Relaxed surfaces of SrAl4O7 (C2/c)

Miller indices refer to the conventional cell with roughly a = 13.0 Å, b = 9.0 Å, c = 5.5 Å, beta = 106.5°. A slab's termination, or an adsorbate's site, needn't be the most stable one. Unless it was free, the lattice is the bulk crystal's, which may come from another functional.

A (31-1) slab with F added as an adsorbate (24 Al, 1 F, 42 O and 6 Sr atoms, net moment 1 μB), relaxed in r2SCAN with the first 51 atoms held:
73
Lattice="8.58 0 0 -2.3392 10.3372 0 0 0 27.094" pbc="T T F"
O 3.431 9.526 7.242
O 5.338 4.264 7.26
O -0.785 6.703 7.635
Al 6.547 5.408 7.797
Al 4.777 10.211 8.123
O 7.753 1.511 8.183
O 6.352 9.418 8.32
Al 4.425 3.636 8.532
O 5.502 6.674 8.552
Al -1.718 7.814 8.622
Al 2.505 9.001 8.619
Sr 1.656 0.948 8.818
O 4.084 1.995 8.922
O 7.488 4.42 8.868
O 2.678 7.332 9.065
Al 7.672 2.791 9.325
Sr 0.894 5.73 9.286
O 0.865 9.359 9.31
Al 4.096 6.482 9.538
O 3.655 4.763 9.587
O 3.677 10.037 9.639
Al 5.146 1.172 10.072
O 0.623 2.808 10.204
O -1.138 7.709 10.386
O 6.371 2.422 10.5
Al 0.197 8.863 10.881
O 4.668 6.992 11.107
O 4.405 0.574 11.497
O 1.365 5.189 11.704
Al 6.303 7.141 11.713
O -0.547 10.308 11.728
Al 1.063 3.473 11.761
O 1.109 7.994 12.053
Al 6.934 2.194 12.187
Sr 3.54 8.956 12.222
O 7.491 0.577 12.294
O 2.506 2.71 12.3
Al 3.063 1.093 12.407
Sr 4.117 4.668 12.372
O 6.548 5.631 12.541
Al -1.986 10.151 12.833
O -0.375 3.316 12.866
Al 1.355 6.484 12.881
O 6.292 8.435 12.89
O 5.591 2.714 13.097
O 2.989 6.633 13.487
Al 7.46 4.762 13.713
O 3.625 0.865 14.094
O 0.215 5.915 14.208
O 0.793 0.479 14.39
Al 4.85 2.115 14.522
O 3.958 8.888 14.925
O 3.988 3.62 14.995
Al 3.543 7.194 15.035
Al 2.333 0.545 15.264
O 6.792 4.268 15.288
O 4.971 6.364 15.57
Sr 6.578 8.231 15.554
O 5.868 1.354 15.698
Sr -0.324 2.222 15.938
Al 5.194 4.697 15.917
O 0.166 9.303 15.856
Al 0.737 5.858 15.961
O 2.148 6.954 16.037
Al 3.639 10.027 16.228
O 1.247 4.256 16.322
O 2.224 1.827 16.402
Al 2.792 3.457 16.424
Al 1.157 8.253 16.785
F 5.271 10.121 16.907
O -0.143 6.995 16.963
O 4.226 4.096 17.292
O 2.433 9.348 17.305

A (31-1) slab with F added as an adsorbate (24 Al, 1 F, 42 O and 6 Sr atoms, net moment 1 μB), relaxed in HSE06+D4 with the first 51 atoms held:
73
Lattice="8.58 0 0 -2.3392 10.3372 0 0 0 27.094" pbc="T T F"
O 3.431 9.526 7.242
O 5.338 4.264 7.26
O -0.785 6.703 7.635
Al 6.547 5.408 7.797
Al 4.777 10.211 8.123
O 7.753 1.511 8.183
O 6.352 9.418 8.32
Al 4.425 3.636 8.532
O 5.502 6.674 8.552
Al -1.718 7.814 8.622
Al 2.505 9.001 8.619
Sr 1.656 0.948 8.818
O 4.084 1.995 8.922
O 7.488 4.42 8.868
O 2.678 7.332 9.065
Al 7.672 2.791 9.325
Sr 0.894 5.73 9.286
O 0.865 9.359 9.31
Al 4.096 6.482 9.538
O 3.655 4.763 9.587
O 3.677 10.037 9.639
Al 5.146 1.172 10.072
O 0.623 2.808 10.204
O -1.138 7.709 10.386
O 6.371 2.422 10.5
Al 0.197 8.863 10.881
O 4.668 6.992 11.107
O 4.405 0.574 11.497
O 1.365 5.189 11.704
Al 6.303 7.141 11.713
O -0.547 10.308 11.728
Al 1.063 3.473 11.761
O 1.109 7.994 12.053
Al 6.934 2.194 12.187
Sr 3.54 8.956 12.222
O 7.491 0.577 12.294
O 2.506 2.71 12.3
Al 3.063 1.093 12.407
Sr 4.117 4.668 12.372
O 6.548 5.631 12.541
Al -1.986 10.151 12.833
O -0.375 3.316 12.866
Al 1.355 6.484 12.881
O 6.292 8.435 12.89
O 5.591 2.714 13.097
O 2.989 6.633 13.487
Al 7.46 4.762 13.713
O 3.625 0.865 14.094
O 0.215 5.915 14.208
O 0.793 0.479 14.39
Al 4.85 2.115 14.522
O 3.94 8.902 14.904
Al 3.518 7.221 15.031
O 3.99 3.618 15.067
Al 2.339 0.485 15.244
O 6.789 4.264 15.274
Sr 6.573 8.24 15.535
O 4.947 6.38 15.577
O 5.861 1.357 15.688
O 0.148 9.217 15.722
Sr -0.358 2.147 15.871
Al 5.229 4.741 15.861
Al 0.723 5.87 15.958
O 2.143 6.926 16.031
Al 3.592 10.015 16.235
O 1.199 4.24 16.295
O 2.194 1.774 16.382
Al 2.687 3.401 16.369
Al 1.158 8.269 16.75
F 5.248 10.131 16.882
O -0.147 6.992 16.964
O 4.216 4.007 17.193
O 2.402 9.35 17.275

A (31-1) slab (24 Al, 42 O and 6 Sr atoms), relaxed in HSE06+D4 with the first 51 atoms held:
72
Lattice="8.58 0 0 -2.3392 10.3372 0 0 0 27.094" pbc="T T F"
O 3.431 9.526 7.242
O 5.338 4.264 7.26
O -0.785 6.703 7.635
Al 6.547 5.408 7.797
Al 4.777 10.211 8.123
O 7.753 1.511 8.183
O 6.352 9.418 8.32
Al 4.425 3.636 8.532
O 5.502 6.674 8.552
Al -1.718 7.814 8.622
Al 2.505 9.001 8.619
Sr 1.656 0.948 8.818
O 4.084 1.995 8.922
O 7.488 4.42 8.868
O 2.678 7.332 9.065
Al 7.672 2.791 9.325
Sr 0.894 5.73 9.286
O 0.865 9.359 9.31
Al 4.096 6.482 9.538
O 3.655 4.763 9.587
O 3.677 10.037 9.639
Al 5.146 1.172 10.072
O 0.623 2.808 10.204
O -1.138 7.709 10.386
O 6.371 2.422 10.5
Al 0.197 8.863 10.881
O 4.668 6.992 11.107
O 4.405 0.574 11.497
O 1.365 5.189 11.704
Al 6.303 7.141 11.713
O -0.547 10.308 11.728
Al 1.063 3.473 11.761
O 1.109 7.994 12.053
Al 6.934 2.194 12.187
Sr 3.54 8.956 12.222
O 7.491 0.577 12.294
O 2.506 2.71 12.3
Al 3.063 1.093 12.407
Sr 4.117 4.668 12.372
O 6.548 5.631 12.541
Al -1.986 10.151 12.833
O -0.375 3.316 12.866
Al 1.355 6.484 12.881
O 6.292 8.435 12.89
O 5.591 2.714 13.097
O 2.989 6.633 13.487
Al 7.46 4.762 13.713
O 3.625 0.865 14.094
O 0.215 5.915 14.208
O 0.793 0.479 14.39
Al 4.85 2.115 14.522
O 3.981 3.591 14.935
Al 3.565 7.147 15.045
O 3.99 8.865 14.977
Al 2.323 0.493 15.258
O 6.788 4.264 15.274
Sr 6.778 7.877 15.288
O 4.984 6.299 15.511
O 5.919 1.292 15.655
Sr -0.232 2.344 15.744
O 0.162 9.197 15.693
Al 5.148 4.629 15.952
Al 0.806 5.81 15.957
O 2.16 6.951 16.028
Al 3.228 9.992 16.028
O 1.307 4.204 16.242
O 2.245 1.78 16.389
Al 2.879 3.415 16.442
Al 1.11 8.219 16.761
O -0.129 6.923 16.934
O 4.22 4.103 17.322
O 2.309 9.368 17.292
